Relaxed structures from a DFT study of the etch step *IrBr + *Br → IrBr2(g) (the Ir is an adatom, and takes Br from the terrace) on Ir(111) with 3.9 Br per nm² on its terrace

They can include metastable forms and reference structures, such as a clean host or a free molecule. Learned potentials proposed many of the starting structures, and made any amorphous part.

A slab (Br5Ir65), relaxed in r2SCAN+rVV10 with the first 32 atoms held:
70
Lattice="10.8437 0 0 -5.4218 9.3909 0 0 0 22.5" pbc="T T F"
Ir 0 1.565 6
Ir 2.711 1.565 6
Ir 5.422 1.565 6
Ir 8.133 1.565 6
Ir -1.355 3.913 6
Ir 1.355 3.913 6
Ir 4.066 3.913 6
Ir 6.777 3.913 6
Ir -2.711 6.261 6
Ir 0 6.261 6
Ir 2.711 6.261 6
Ir 5.422 6.261 6
Ir -4.066 8.608 6
Ir -1.355 8.608 6
Ir 1.355 8.608 6
Ir 4.066 8.608 6
Ir 1.355 0.783 8.213
Ir 4.066 0.783 8.213
Ir 6.777 0.783 8.213
Ir 9.488 0.783 8.213
Ir 0 3.13 8.213
Ir 2.711 3.13 8.213
Ir 5.422 3.13 8.213
Ir 8.133 3.13 8.213
Ir -1.356 5.478 8.213
Ir 1.355 5.478 8.213
Ir 4.066 5.478 8.213
Ir 6.777 5.478 8.213
Ir -2.711 7.826 8.213
Ir 0 7.826 8.213
Ir 2.711 7.826 8.213
Ir 5.422 7.826 8.213
Ir 5.419 0.005 10.389
Ir 10.839 0.004 10.382
Ir 6.759 2.338 10.413
Ir 9.483 2.343 10.38
Ir 1.374 2.354 10.424
Ir 4.056 2.367 10.404
Ir 2.711 4.697 10.36
Ir 5.427 4.71 10.447
Ir 8.131 4.686 10.377
Ir -1.351 7.044 10.372
Ir 1.361 7.03 10.397
Ir 4.057 7.04 10.396
Ir 6.769 7.043 10.374
Ir -2.718 9.382 10.44
Ir 8.124 0.005 10.471
Ir -0.007 4.693 10.453
Ir -2.713 6.257 12.536
Ir 8.133 1.539 12.601
Ir 0.011 1.569 12.553
Ir 2.701 1.562 12.616
Ir 5.4 1.58 12.596
Ir -1.338 3.923 12.585
Ir 4.108 3.92 12.599
Ir 6.755 3.932 12.582
Ir -0.015 6.237 12.579
Ir 2.708 6.308 12.591
Ir 5.441 6.252 12.58
Ir -4.052 8.618 12.585
Ir -1.387 8.574 12.553
Ir 1.369 8.611 12.593
Ir 4.046 8.626 12.589
Ir 1.285 3.866 12.655
Ir 2.7 4.731 14.464
Br 8.124 3.14 14.675
Br 0.073 7.69 14.688
Br 5.446 7.834 14.681
Br 4.026 1.517 14.826
Br 2.67 4.979 16.793

A slab (Br5Ir65), relaxed in r2SCAN+rVV10 with the first 32 atoms held:
70
Lattice="10.8437 0 0 -5.4218 9.3909 0 0 0 22.5" pbc="T T F"
Ir 0 1.565 6
Ir 2.711 1.565 6
Ir 5.422 1.565 6
Ir 8.133 1.565 6
Ir -1.355 3.913 6
Ir 1.355 3.913 6
Ir 4.066 3.913 6
Ir 6.777 3.913 6
Ir -2.711 6.261 6
Ir 0 6.261 6
Ir 2.711 6.261 6
Ir 5.422 6.261 6
Ir -4.066 8.608 6
Ir -1.355 8.608 6
Ir 1.355 8.608 6
Ir 4.066 8.608 6
Ir 1.355 0.783 8.213
Ir 4.066 0.783 8.213
Ir 6.777 0.783 8.213
Ir 9.488 0.783 8.213
Ir 0 3.13 8.213
Ir 2.711 3.13 8.213
Ir 5.422 3.13 8.213
Ir 8.133 3.13 8.213
Ir -1.356 5.478 8.213
Ir 1.355 5.478 8.213
Ir 4.066 5.478 8.213
Ir 6.777 5.478 8.213
Ir -2.711 7.826 8.213
Ir 0 7.826 8.213
Ir 2.711 7.826 8.213
Ir 5.422 7.826 8.213
Ir 5.417 0.011 10.403
Ir 10.838 0.002 10.381
Ir 6.764 2.343 10.408
Ir 9.478 2.347 10.377
Ir 1.361 2.361 10.4
Ir 4.06 2.364 10.413
Ir 2.71 4.695 10.364
Ir 8.13 4.689 10.379
Ir -1.351 7.042 10.369
Ir 1.359 7.033 10.4
Ir 4.055 7.038 10.398
Ir 6.769 7.043 10.374
Ir -2.716 9.379 10.437
Ir 8.123 0.005 10.47
Ir -0.008 4.699 10.45
Ir 5.422 4.708 10.452
Ir 0.012 1.571 12.549
Ir -2.716 6.264 12.536
Ir 8.139 1.539 12.597
Ir 2.69 1.555 12.572
Ir 5.395 1.576 12.62
Ir -1.335 3.925 12.586
Ir 1.286 3.858 12.648
Ir 4.106 3.898 12.611
Ir 6.758 3.937 12.578
Ir -0.02 6.244 12.578
Ir 2.707 6.3 12.599
Ir 5.438 6.255 12.581
Ir -4.044 8.63 12.589
Ir -1.395 8.605 12.573
Ir 1.373 8.612 12.59
Ir 4.046 8.623 12.589
Ir 2.695 4.697 14.465
Br 8.165 3.167 14.654
Br -0.011 7.736 14.653
Br 5.434 7.83 14.678
Br 4.886 1.722 15.056
Br 2.589 4.947 16.788

A slab (Br5Ir65), relaxed in r2SCAN+rVV10 with the first 32 atoms held:
70
Lattice="10.8437 0 0 -5.4218 9.3909 0 0 0 22.5" pbc="T T F"
Ir 0 1.565 6
Ir 2.711 1.565 6
Ir 5.422 1.565 6
Ir 8.133 1.565 6
Ir -1.355 3.913 6
Ir 1.355 3.913 6
Ir 4.066 3.913 6
Ir 6.777 3.913 6
Ir -2.711 6.261 6
Ir 0 6.261 6
Ir 2.711 6.261 6
Ir 5.422 6.261 6
Ir -4.066 8.608 6
Ir -1.355 8.608 6
Ir 1.355 8.608 6
Ir 4.066 8.608 6
Ir 1.355 0.783 8.213
Ir 4.066 0.783 8.213
Ir 6.777 0.783 8.213
Ir 9.488 0.783 8.213
Ir 0 3.13 8.213
Ir 2.711 3.13 8.213
Ir 5.422 3.13 8.213
Ir 8.133 3.13 8.213
Ir -1.356 5.478 8.213
Ir 1.355 5.478 8.213
Ir 4.066 5.478 8.213
Ir 6.777 5.478 8.213
Ir -2.711 7.826 8.213
Ir 0 7.826 8.213
Ir 2.711 7.826 8.213
Ir 5.422 7.826 8.213
Ir -0.004 0.006 10.381
Ir 2.726 0.002 10.402
Ir 5.42 0.009 10.39
Ir 9.482 2.344 10.379
Ir 4.056 2.364 10.401
Ir 0.015 4.709 10.419
Ir 2.712 4.697 10.36
Ir 5.41 4.699 10.393
Ir 8.13 4.687 10.379
Ir -1.371 7.032 10.407
Ir 1.365 7.029 10.395
Ir 6.77 7.04 10.374
Ir 2.687 9.386 10.412
Ir 1.35 2.344 10.457
Ir 6.774 2.348 10.471
Ir 4.073 7.054 10.45
Ir -4.062 8.615 12.543
Ir 0.022 1.575 12.588
Ir 2.708 1.552 12.614
Ir 5.404 1.595 12.614
Ir 8.105 1.586 12.599
Ir -1.347 3.919 12.55
Ir 4.085 3.923 12.574
Ir 6.779 3.893 12.588
Ir -0.011 6.227 12.581
Ir -2.705 6.263 12.57
Ir 2.717 6.333 12.618
Ir 5.417 6.294 12.578
Ir -1.395 8.589 12.552
Ir 1.358 8.613 12.574
Ir 4.07 8.589 12.588
Ir 1.283 3.872 12.654
Ir 2.702 4.741 14.463
Br 9.491 0.779 14.676
Br 6.796 5.488 14.679
Br 0.093 7.696 14.676
Br 4.01 1.525 14.838
Br 2.691 4.974 16.794

A slab (Br3Ir64, net moment 1.6 μB), relaxed in r2SCAN+rVV10 with the first 32 atoms held:
67
Lattice="10.8437 0 0 -5.4218 9.3909 0 0 0 22.5" pbc="T T F"
Ir 0 1.565 6
Ir 2.711 1.565 6
Ir 5.422 1.565 6
Ir 8.133 1.565 6
Ir -1.355 3.913 6
Ir 1.355 3.913 6
Ir 4.066 3.913 6
Ir 6.777 3.913 6
Ir -2.711 6.261 6
Ir 0 6.261 6
Ir 2.711 6.261 6
Ir 5.422 6.261 6
Ir -4.066 8.608 6
Ir -1.355 8.608 6
Ir 1.355 8.608 6
Ir 4.066 8.608 6
Ir 1.355 0.783 8.213
Ir 4.066 0.783 8.213
Ir 6.777 0.783 8.213
Ir 9.488 0.783 8.213
Ir 0 3.13 8.213
Ir 2.711 3.13 8.213
Ir 5.422 3.13 8.213
Ir 8.133 3.13 8.213
Ir -1.356 5.478 8.213
Ir 1.355 5.478 8.213
Ir 4.066 5.478 8.213
Ir 6.777 5.478 8.213
Ir -2.711 7.826 8.213
Ir 0 7.826 8.213
Ir 2.711 7.826 8.213
Ir 5.422 7.826 8.213
Ir 2.711 0.002 10.387
Ir 5.42 0.002 10.387
Ir 8.132 0.003 10.385
Ir 10.842 0.001 10.388
Ir 1.35 2.328 10.447
Ir 4.064 2.347 10.385
Ir 9.485 2.347 10.385
Ir -0.003 4.698 10.377
Ir 2.709 4.696 10.381
Ir 5.421 4.698 10.385
Ir 8.13 4.696 10.387
Ir 1.352 7.044 10.377
Ir 6.775 7.042 10.387
Ir -1.38 7.057 10.448
Ir 4.081 7.058 10.447
Ir 6.771 2.351 10.477
Ir 4.037 3.93 12.55
Ir -4.066 8.608 12.548
Ir 0.026 1.592 12.593
Ir 2.684 1.592 12.589
Ir 5.442 1.576 12.594
Ir 8.112 1.577 12.589
Ir -1.325 3.929 12.552
Ir 1.355 3.933 12.57
Ir 6.777 3.89 12.594
Ir -2.675 6.269 12.593
Ir 0.018 6.25 12.567
Ir 2.693 6.251 12.57
Ir 5.385 6.271 12.589
Ir -1.345 8.573 12.594
Ir 1.356 8.574 12.551
Ir 4.056 8.572 12.593
Br 4.072 0.781 14.668
Br 9.49 0.782 14.667
Br 6.781 5.476 14.668

A slab (Br3Ir64), relaxed in r2SCAN+rVV10 with the first 32 atoms held:
67
Lattice="10.8437 0 0 -5.4218 9.3909 0 0 0 22.5" pbc="T T F"
Ir 0 1.565 6
Ir 2.711 1.565 6
Ir 5.422 1.565 6
Ir 8.133 1.565 6
Ir -1.355 3.913 6
Ir 1.355 3.913 6
Ir 4.066 3.913 6
Ir 6.777 3.913 6
Ir -2.711 6.261 6
Ir 0 6.261 6
Ir 2.711 6.261 6
Ir 5.422 6.261 6
Ir -4.066 8.608 6
Ir -1.355 8.608 6
Ir 1.355 8.608 6
Ir 4.066 8.608 6
Ir 1.355 0.783 8.213
Ir 4.066 0.783 8.213
Ir 6.777 0.783 8.213
Ir 9.488 0.783 8.213
Ir 0 3.13 8.213
Ir 2.711 3.13 8.213
Ir 5.422 3.13 8.213
Ir 8.133 3.13 8.213
Ir -1.356 5.478 8.213
Ir 1.355 5.478 8.213
Ir 4.066 5.478 8.213
Ir 6.777 5.478 8.213
Ir -2.711 7.826 8.213
Ir 0 7.826 8.213
Ir 2.711 7.826 8.213
Ir 5.422 7.826 8.213
Ir 10.841 -0.001 10.385
Ir 4.065 2.348 10.381
Ir 9.485 2.348 10.387
Ir 1.353 2.35 10.377
Ir 6.776 2.35 10.385
Ir -0.023 4.709 10.447
Ir 2.708 4.696 10.377
Ir 5.436 4.71 10.446
Ir 8.131 4.694 10.387
Ir -1.355 7.045 10.388
Ir 1.354 7.045 10.387
Ir 4.066 7.047 10.385
Ir 6.775 7.044 10.389
Ir -2.716 9.371 10.446
Ir -0.003 9.389 10.385
Ir 8.127 0.004 10.475
Ir -2.711 6.26 12.547
Ir 8.133 1.542 12.593
Ir 0.03 1.582 12.551
Ir 2.71 1.585 12.569
Ir 5.392 1.582 12.551
Ir -1.319 3.921 12.592
Ir 1.374 3.903 12.568
Ir 4.049 3.903 12.569
Ir 6.742 3.922 12.589
Ir 0.011 6.224 12.593
Ir 2.712 6.227 12.551
Ir 5.412 6.225 12.593
Ir -4.04 8.636 12.593
Ir -1.381 8.635 12.589
Ir 1.375 8.62 12.594
Ir 4.046 8.621 12.589
Br 8.134 3.127 14.67
Br 0.005 7.825 14.669
Br 5.424 7.825 14.668

A slab (Br3Ir64), relaxed in r2SCAN+rVV10 with the first 32 atoms held:
67
Lattice="10.8437 0 0 -5.4218 9.3909 0 0 0 22.5" pbc="T T F"
Ir 0 1.565 6
Ir 2.711 1.565 6
Ir 5.422 1.565 6
Ir 8.133 1.565 6
Ir -1.355 3.913 6
Ir 1.355 3.913 6
Ir 4.066 3.913 6
Ir 6.777 3.913 6
Ir -2.711 6.261 6
Ir 0 6.261 6
Ir 2.711 6.261 6
Ir 5.422 6.261 6
Ir -4.066 8.608 6
Ir -1.355 8.608 6
Ir 1.355 8.608 6
Ir 4.066 8.608 6
Ir 1.355 0.783 8.213
Ir 4.066 0.783 8.213
Ir 6.777 0.783 8.213
Ir 9.488 0.783 8.213
Ir 0 3.13 8.213
Ir 2.711 3.13 8.213
Ir 5.422 3.13 8.213
Ir 8.133 3.13 8.213
Ir -1.356 5.478 8.213
Ir 1.355 5.478 8.213
Ir 4.066 5.478 8.213
Ir 6.777 5.478 8.213
Ir -2.711 7.826 8.213
Ir 0 7.826 8.213
Ir 2.711 7.826 8.213
Ir 5.422 7.826 8.213
Ir -0.002 0.002 10.377
Ir 2.709 0.001 10.381
Ir 5.421 0.003 10.385
Ir 8.13 0.001 10.387
Ir 1.352 2.349 10.377
Ir 6.775 2.347 10.387
Ir 4.08 2.362 10.446
Ir 9.464 2.362 10.446
Ir -2.711 4.698 10.387
Ir -0.002 4.698 10.387
Ir 2.71 4.699 10.385
Ir 5.42 4.697 10.388
Ir -1.358 7.042 10.385
Ir 4.063 7.042 10.385
Ir 6.772 7.024 10.446
Ir 1.349 7.047 10.475
Ir 6.778 3.913 12.548
Ir 0.018 1.555 12.568
Ir 2.693 1.555 12.569
Ir 5.386 1.575 12.589
Ir 8.169 1.574 12.592
Ir -1.345 3.877 12.593
Ir 1.356 3.879 12.551
Ir 4.056 3.877 12.593
Ir -2.737 6.287 12.589
Ir 0.019 6.272 12.593
Ir 2.691 6.272 12.589
Ir 5.448 6.287 12.593
Ir -4.067 8.629 12.569
Ir -1.385 8.625 12.55
Ir 1.355 8.586 12.594
Ir 4.097 8.624 12.551
Br 6.779 0.777 14.669
Br -1.35 5.477 14.669
Br 4.067 5.479 14.669

A slab (Br5Ir65), relaxed in r2SCAN+rVV10 with the first 32 atoms held:
70
Lattice="10.8437 0 0 -5.4218 9.3909 0 0 0 22.5" pbc="T T F"
Ir 0 1.565 6
Ir 2.711 1.565 6
Ir 5.422 1.565 6
Ir 8.133 1.565 6
Ir -1.355 3.913 6
Ir 1.355 3.913 6
Ir 4.066 3.913 6
Ir 6.777 3.913 6
Ir -2.711 6.261 6
Ir 0 6.261 6
Ir 2.711 6.261 6
Ir 5.422 6.261 6
Ir -4.066 8.608 6
Ir -1.355 8.608 6
Ir 1.355 8.608 6
Ir 4.066 8.608 6
Ir 1.355 0.783 8.213
Ir 4.066 0.783 8.213
Ir 6.777 0.783 8.213
Ir 9.488 0.783 8.213
Ir 0 3.13 8.213
Ir 2.711 3.13 8.213
Ir 5.422 3.13 8.213
Ir 8.133 3.13 8.213
Ir -1.356 5.478 8.213
Ir 1.355 5.478 8.213
Ir 4.066 5.478 8.213
Ir 6.777 5.478 8.213
Ir -2.711 7.826 8.213
Ir 0 7.826 8.213
Ir 2.711 7.826 8.213
Ir 5.422 7.826 8.213
Ir -0.001 0.001 10.382
Ir 5.417 0.002 10.382
Ir 6.776 2.348 10.375
Ir 9.485 2.346 10.376
Ir 1.364 2.358 10.41
Ir 4.052 2.358 10.415
Ir -0.013 4.708 10.446
Ir 2.709 4.698 10.372
Ir 5.425 4.709 10.446
Ir 8.131 4.691 10.38
Ir -1.352 7.048 10.378
Ir 1.361 7.033 10.403
Ir 4.059 7.036 10.398
Ir 6.771 7.047 10.38
Ir 2.706 0 10.458
Ir 8.127 0 10.469
Ir 0 1.565 12.543
Ir 5.422 1.566 12.544
Ir -2.71 6.26 12.541
Ir 8.132 1.537 12.595
Ir 2.71 1.553 12.65
Ir -1.336 3.925 12.587
Ir 1.275 3.866 12.616
Ir 4.145 3.871 12.616
Ir 6.758 3.923 12.58
Ir -0.016 6.245 12.584
Ir 5.438 6.246 12.583
Ir 2.712 6.282 12.63
Ir -4.047 8.615 12.587
Ir -1.375 8.614 12.582
Ir 1.376 8.614 12.594
Ir 4.042 8.614 12.592
Ir 2.708 4.593 14.463
Br 8.133 3.139 14.67
Br -0.02 7.833 14.676
Br 5.447 7.831 14.676
Br 2.714 1.916 15.143
Br 2.723 5.316 16.72

A slab (Br5Ir65), relaxed in r2SCAN+rVV10 with the first 32 atoms held:
70
Lattice="10.8437 0 0 -5.4218 9.3909 0 0 0 22.5" pbc="T T F"
Ir 0 1.565 6
Ir 2.711 1.565 6
Ir 5.422 1.565 6
Ir 8.133 1.565 6
Ir -1.355 3.913 6
Ir 1.355 3.913 6
Ir 4.066 3.913 6
Ir 6.777 3.913 6
Ir -2.711 6.261 6
Ir 0 6.261 6
Ir 2.711 6.261 6
Ir 5.422 6.261 6
Ir -4.066 8.608 6
Ir -1.355 8.608 6
Ir 1.355 8.608 6
Ir 4.066 8.608 6
Ir 1.355 0.783 8.213
Ir 4.066 0.783 8.213
Ir 6.777 0.783 8.213
Ir 9.488 0.783 8.213
Ir 0 3.13 8.213
Ir 2.711 3.13 8.213
Ir 5.422 3.13 8.213
Ir 8.133 3.13 8.213
Ir -1.356 5.478 8.213
Ir 1.355 5.478 8.213
Ir 4.066 5.478 8.213
Ir 6.777 5.478 8.213
Ir -2.711 7.826 8.213
Ir 0 7.826 8.213
Ir 2.711 7.826 8.213
Ir 5.422 7.826 8.213
Ir 0 0.005 10.379
Ir 2.69 0.01 10.43
Ir 5.419 0.002 10.381
Ir 4.069 2.349 10.444
Ir 6.773 2.346 10.374
Ir 1.364 2.355 10.405
Ir 9.465 2.36 10.435
Ir 0.01 4.699 10.391
Ir 2.708 4.699 10.369
Ir 5.405 4.721 10.416
Ir 8.129 4.696 10.379
Ir -4.058 7.037 10.411
Ir -1.353 7.045 10.378
Ir 4.053 7.034 10.397
Ir 2.724 9.381 10.411
Ir 1.341 7.046 10.457
Ir 6.765 3.916 12.546
Ir -1.363 8.611 12.548
Ir -0.006 1.577 12.551
Ir 5.41 1.572 12.572
Ir 8.162 1.584 12.594
Ir -1.356 3.881 12.586
Ir 1.301 3.873 12.588
Ir 4.14 3.883 12.612
Ir 5.435 6.234 12.585
Ir -2.719 6.264 12.572
Ir 0.004 6.286 12.585
Ir -4.039 8.623 12.586
Ir 1.355 8.579 12.592
Ir 4.056 8.612 12.573
Ir 2.707 1.548 12.652
Ir 2.705 6.304 12.657
Ir 2.691 4.608 14.469
Br 6.774 0.781 14.665
Br -1.369 5.49 14.673
Br 5.436 7.843 14.662
Br 2.67 1.931 15.138
Br 2.674 5.297 16.735
